Relaxed structures: Ni6Zn2N

In Ni6Zn2N, one Zn atom in 8 was replaced by Mg or Co. All runs used one cell of 36 atoms, in which the atoms and the lattice relaxed.

Ni6Zn2N (P4/mmm), relaxed in r2SCAN:
{"group": "P4/mmm", "cell": {"a": 3.686, "c": 7.03}, "sites": [["N", "1a", 0, 0, 0], ["Ni", "2e", 0, 0.5, 0.5], ["Ni", "2f", 0, 0.5, 0], ["Ni", "2g", 0, 0, 0.2644], ["Zn", "2h", 0.5, 0.5, 0.265]]}

Mg substituting for Zn in Ni6Zn2N (P4/mmm), 1 in 8, relaxed in r2SCAN:
{"group": "I4mm", "cell": {"a": 7.387, "c": 14.09}, "sites": [["Mg", "2a", 0, 0, 0.3818], ["N", "8c", 0.2497, 0.2497, 0.2504], ["Ni", "8c", 0.2473, 0.2473, 0.8822], ["Ni", "8c", 0.2499, 0.2499, 0.618], ["Ni", "8d", 0, 0.2483, 0.7494], ["Ni", "8d", 0, 0.2496, 0.0008], ["Ni", "8d", 0, 0.2548, 0.5012], ["Ni", "8d", 0, 0.2556, 0.2481], ["Zn", "2a", 0, 0, 0.1186], ["Zn", "2a", 0, 0, 0.615], ["Zn", "2a", 0, 0, 0.883], ["Zn", "4b", 0, 0.5, 0.1183], ["Zn", "4b", 0, 0.5, 0.3823]]}

Mg substituting for Zn in Ni6Zn2N (P4/mmm), 1 in 8, relaxed in PBEsol:
{"group": "I4mm", "cell": {"a": 7.355, "c": 14.087}, "sites": [["Mg", "2a", 0, 0, 0.3807], ["N", "8c", 0.2496, 0.2496, 0.2505], ["Ni", "8c", 0.2472, 0.2472, 0.8819], ["Ni", "8c", 0.2498, 0.2498, 0.6185], ["Ni", "8d", 0, 0.2484, 0.7495], ["Ni", "8d", 0, 0.2495, 0.0008], ["Ni", "8d", 0, 0.2543, 0.5012], ["Ni", "8d", 0, 0.257, 0.2479], ["Zn", "2a", 0, 0, 0.1191], ["Zn", "2a", 0, 0, 0.6156], ["Zn", "2a", 0, 0, 0.8827], ["Zn", "4b", 0, 0.5, 0.1182], ["Zn", "4b", 0, 0.5, 0.3823]]}

Co substituting for Zn in Ni6Zn2N (P4/mmm), 1 in 8, spin-polarized, relaxed in r2SCAN:
{"group": "I4mm", "cell": {"a": 7.367, "c": 14.089}, "sites": [["Co", "2a", 0, 0, 0.387], ["N", "8c", 0.2498, 0.2498, 0.2497], ["Ni", "8c", 0.2488, 0.2488, 0.3819], ["Ni", "8c", 0.2498, 0.2498, 0.1179], ["Ni", "8d", 0, 0.2482, 0.4984], ["Ni", "8d", 0, 0.2487, 0.2519], ["Ni", "8d", 0, 0.2491, 0.9996], ["Ni", "8d", 0, 0.2496, 0.7495], ["Zn", "2a", 0, 0, 0.1194], ["Zn", "2a", 0, 0, 0.6184], ["Zn", "2a", 0, 0, 0.8805], ["Zn", "4b", 0, 0.5, 0.1185], ["Zn", "4b", 0, 0.5, 0.381]]}

Co substituting for Zn in Ni6Zn2N (P4/mmm), 1 in 8, spin-polarized, relaxed in PBEsol:
{"group": "I4mm", "cell": {"a": 7.323, "c": 14.082}, "sites": [["Co", "2a", 0, 0, 0.3861], ["N", "8c", 0.2498, 0.2498, 0.2503], ["Ni", "8c", 0.248, 0.248, 0.382], ["Ni", "8c", 0.2496, 0.2496, 0.6183], ["Ni", "8d", 0, 0.2465, 0.4984], ["Ni", "8d", 0, 0.2474, 0.2505], ["Ni", "8d", 0, 0.2495, 0.7498], ["Ni", "8d", 0, 0.2503, 0.9998], ["Zn", "2a", 0, 0, 0.1179], ["Zn", "2a", 0, 0, 0.6186], ["Zn", "2a", 0, 0, 0.8818], ["Zn", "4b", 0, 0.5, 0.118], ["Zn", "4b", 0, 0.5, 0.3815]]}
